Relaxed structures from a DFT study of Al substituting for Ru at the asymmetric 52.2° grain boundary (3 -4 0)/(2 -11 10) (Σ75) in CsCl-type RuAl

They can include metastable forms and reference structures, such as a clean host or a free molecule. Learned potentials proposed many of the starting structures, and made any amorphous part.

A form of the boundary (Al165Ru133), relaxed in r2SCAN:
298
Lattice="8.9491 0 0.0074 -2.983 14.9152 -0.003 -0.9907 -5.3218 30.6632" pbc="T T T"
Ru -1.491 7.458 0
Ru 1.494 7.453 0.008
Al -0.004 5.366 0.256
Al 2.978 5.362 0.268
Al 5.965 5.37 0.26
Ru 1.478 3.292 0.605
Ru 4.479 3.286 0.606
Ru 7.447 3.292 0.614
Al -0.013 1.199 0.905
Al 2.974 1.201 0.888
Al 5.967 1.194 0.912
Ru -1.488 14.024 1.173
Ru 1.481 14.014 1.173
Ru 4.469 14.015 1.178
Al -0.006 11.928 1.489
Al 2.995 11.93 1.48
Al 5.972 11.932 1.474
Ru -1.483 9.854 1.839
Ru 1.504 9.857 1.832
Ru 4.486 9.861 1.837
Al 0.004 7.766 2.105
Al 2.991 7.758 2.085
Al 5.991 7.754 2.067
Ru 4.485 5.669 2.349
Ru 1.477 5.663 2.362
Ru 7.474 5.656 2.359
Al -0.026 3.569 2.721
Al 2.974 3.59 2.691
Al 5.968 3.574 2.727
Ru 1.491 1.504 2.964
Ru 4.441 1.487 2.968
Ru 7.431 1.486 3.005
Al -3.003 14.315 3.208
Al 2.931 14.298 3.239
Al 0.011 14.303 3.255
Ru -1.513 12.234 3.573
Ru 1.508 12.193 3.578
Ru 4.496 12.218 3.588
Al 0.016 10.158 3.956
Al 3.018 10.174 3.99
Al 6.005 10.18 3.995
Ru 4.538 8.099 4.126
Ru -1.49 8.06 4.203
Ru 1.528 8.097 4.19
Al 6.015 5.925 4.375
Al -0.006 5.959 4.445
Al 2.981 5.962 4.372
Ru 1.468 3.861 4.812
Ru 4.442 3.864 4.792
Ru 7.442 3.808 4.942
Al 0.009 1.802 5.016
Al 5.86 1.793 5.036
Al 2.962 1.812 5.074
Ru 1.416 -0.276 5.291
Ru 7.396 -0.287 5.293
Ru 4.446 -0.357 5.434
Al -0.041 12.52 5.495
Al 3.033 12.492 5.59
Al 5.985 12.538 5.704
Al 0.01 8.397 6.149
Al 3.146 8.429 6.126
Ru -1.387 10.504 6.183
Ru 4.583 10.523 6.213
Ru 4.538 6.322 6.35
Al 6.052 8.417 6.316
Ru 1.562 6.352 6.501
Ru 1.585 10.546 6.485
Ru -1.513 6.245 6.578
Al 2.932 4.143 6.833
Al 5.747 4.281 6.873
Al 0.115 4.376 6.882
Al -0.142 -0.07 7.23
Al 2.777 0.153 7.202
Al 5.953 0.1 7.328
Ru 4.411 2.112 7.325
Al 7.373 2.362 7.325
Ru 1.14 2.158 7.488
Al 1.337 12.73 7.725
Al 3.201 6.372 8.252
Al 0.082 6.817 8.318
Al 6.138 10.492 8.27
Al 2 8.715 8.395
Al -0.135 10.089 8.407
Ru 4.528 8.485 8.47
Al 3.5 11.041 8.49
Al 5.916 6.403 8.562
Ru 5.403 12.919 8.806
Al -1.048 12.582 9.027
Ru 3.669 -0.379 9.32
Ru 7.666 0.926 9.31
Al 2.777 2.473 9.371
Ru 6.492 3.881 9.395
Al 6.107 -1.202 9.523
Al 1.122 0.263 9.484
Al 5.288 1.631 9.632
Al 0.004 3.076 9.721
Ru 1.652 5.067 9.666
Al 4.198 4.647 10.077
Ru 0.471 8.022 10.341
Al -1.009 5.822 10.358
Al -2.047 8.569 10.409
Al 2.984 7.291 10.54
Al 4.407 9.53 10.716
Ru -0.622 10.733 10.748
Al 1.777 10.128 10.836
Al -2.929 11.637 10.973
Ru 3.524 11.914 11.043
Al 1.042 12.789 11.167
Ru 1.584 -1.35 11.254
Al 8.046 -0.707 11.346
Ru 5.574 0.027 11.518
Al 3.073 0.698 11.626
Ru 0.578 1.433 11.62
Al 7.035 2.124 11.69
Ru 4.514 2.817 11.717
Al 2.024 3.539 11.934
Ru -0.447 4.167 11.97
Al 6.009 4.888 12.152
Ru 3.498 5.574 12.25
Al 1.012 6.294 12.275
Ru -1.504 7.006 12.435
Ru 2.528 8.426 12.621
Al 4.973 7.591 12.651
Al -0.051 9.08 12.728
Ru -2.627 9.725 12.667
Al 3.938 10.52 13.149
Ru 1.46 11.154 13.069
Al -1.01 11.813 13.104
Ru 5.488 12.57 13.261
Al 5.997 -1.703 13.371
Ru 3.532 -0.985 13.441
Al 1.042 -0.25 13.533
Ru 7.499 0.428 13.627
Al 5.001 1.138 13.775
Ru 2.533 1.844 13.803
Al 0.036 2.52 13.93
Ru 6.499 3.199 14.008
Al 4.012 3.88 14.145
Ru 1.498 4.618 14.216
Al -0.986 5.297 14.315
Ru 5.482 5.955 14.458
Al 2.982 6.679 14.56
Ru 0.492 7.379 14.601
Al -2.011 8.087 14.737
Ru 4.456 8.755 14.861
Al 1.977 9.464 14.971
Ru -0.519 10.153 15.02
Al -2.985 10.824 15.107
Al 3.992 -2.661 15.332
Ru 3.485 11.586 15.307
Ru 1.516 -1.993 15.357
Al 7.985 -1.232 15.557
Ru 5.519 -0.561 15.644
Al 3.024 0.128 15.693
Ru 0.544 0.837 15.803
Al 7.012 1.505 15.927
Ru 4.509 2.214 16.062
Al 2.019 2.913 16.104
Ru -0.481 3.637 16.206
Al 5.987 4.295 16.349
Ru 3.503 4.974 16.448
Al 0.989 5.712 16.518
Ru -1.498 6.393 16.656
Al 4.964 7.072 16.734
Ru 2.468 7.748 16.861
Al 0 8.454 16.888
Ru -2.498 9.165 17.037
Al 3.959 9.843 17.13
Ru 1.469 10.578 17.222
Al -0.996 11.295 17.293
Ru -0.487 -2.978 17.403
Al 1.063 -0.927 17.515
Al 6.01 -2.221 17.559
Ru 3.54 -1.562 17.595
Al 5.052 0.512 17.936
Ru 7.628 -0.133 17.997
Ru 2.473 1.167 18.043
Al 0.027 2.002 18.013
Ru 6.505 2.586 18.228
Al 3.989 3.298 18.389
Ru 1.502 4.019 18.414
Al -1.008 4.704 18.511
Ru 5.448 5.425 18.694
Al 2.977 6.054 18.73
Ru 0.487 6.775 18.947
Al -2.034 7.468 18.974
Ru 4.423 8.159 19.044
Al 1.927 8.895 19.038
Ru -0.574 9.566 19.145
Al -3.045 10.299 19.317
Ru 3.417 10.942 19.41
Al 3.959 -3.197 19.497
Ru 1.477 -2.322 19.621
Al 7.929 -2.044 19.69
Al 3.224 -0.536 19.828
Ru 5.623 -1.141 19.916
Al 0.593 0.063 19.947
Al 2.017 2.302 20.124
Al 7.047 1.023 20.255
Ru 4.53 1.571 20.322
Al 6.01 3.77 20.306
Al 0.803 4.945 20.586
Al 4.997 6.517 20.942
Ru 3.349 4.525 20.998
Al -0.288 7.961 21.032
Al -1.106 10.794 21.141
Al 3.879 9.329 21.18
Ru -1.491 5.711 21.269
Al 2.224 7.119 21.293
Ru 1.331 9.972 21.344
Ru -2.666 8.666 21.354
Al 6.049 -2.99 21.637
Ru -0.402 -3.327 21.858
Al -0.915 3.189 22.101
Al 1.501 -1.449 22.174
Ru 0.473 1.107 22.194
Al 5.135 -0.497 22.257
Al 3.001 0.877 22.269
Al 4.918 2.775 22.346
Al -1.137 -0.9 22.394
Al 1.8 3.22 22.411
Al 3.664 -3.138 22.939
Ru 3.861 7.434 23.176
Al -2.373 7.23 23.338
Ru 0.589 7.48 23.339
Al -0.952 9.492 23.336
Al 5.143 9.662 23.434
Al 2.223 9.439 23.461
Al 4.886 5.216 23.781
Al -0.746 5.311 23.791
Al 2.069 5.449 23.83
Ru 6.514 3.347 24.086
Ru 3.416 -0.953 24.178
Ru 3.438 3.24 24.163
Al -1.051 1.176 24.348
Ru 0.463 3.27 24.314
Ru 0.417 -0.931 24.451
Ru 6.388 -0.912 24.481
Al 1.854 1.163 24.538
Al 4.99 1.196 24.515
Al -0.984 -2.946 24.959
Al 1.968 -2.9 25.074
Al 5.042 -2.928 25.169
Ru 0.555 9.949 25.23
Ru -2.395 9.879 25.37
Ru 3.585 9.868 25.373
Al -0.859 7.799 25.628
Al 2.038 7.781 25.589
Al 4.992 7.791 25.648
Ru -2.441 5.784 25.722
Ru 0.558 5.728 25.872
Ru 3.532 5.731 25.852
Al 5.006 3.633 26.219
Al 2.02 3.631 26.291
Al -1.015 3.668 26.289
Ru 0.462 1.493 26.538
Ru 3.473 1.496 26.474
Ru 6.491 1.532 26.461
Al -1.005 -0.588 26.669
Al 1.982 -0.581 26.674
Al 4.984 -0.565 26.708
Ru 0.504 -2.625 27.076
Ru 3.493 -2.6 27.086
Ru 6.514 -2.642 27.091
Al 2.069 -4.706 27.424
Al 4.99 -4.711 27.409
Al 8.004 -4.722 27.455
Ru -2.43 8.106 27.659
Ru 0.559 8.105 27.696
Ru 3.51 8.089 27.7
Al -0.968 6.019 27.937
Al 5.026 6.023 27.943
Al 2.027 6.003 27.973
Ru -2.474 3.936 28.305
Ru 0.516 3.923 28.315
Ru 3.523 3.929 28.302
Al -0.991 1.838 28.597
Al 2.009 1.834 28.579
Al 4.997 1.826 28.559
Ru 0.514 -0.269 28.827
Ru 3.496 -0.264 28.831
Ru 6.484 -0.261 28.825
Al -0.972 -2.339 29.19
Al 2.006 -2.337 29.184
Al 5.006 -2.336 29.175
Ru 0.532 -4.423 29.486
Ru 3.519 -4.422 29.491
Ru 6.488 -4.432 29.49
Al -0.967 8.399 29.751
Al 2.026 8.391 29.776
Al 5.013 8.394 29.759
Ru -2.446 6.301 30.05
Ru 0.522 6.306 30.058
Ru 3.522 6.3 30.059
Al -0.965 4.223 30.404
Al 2.023 4.23 30.396
Al 5.005 4.227 30.408
Ru 3.507 2.14 30.655
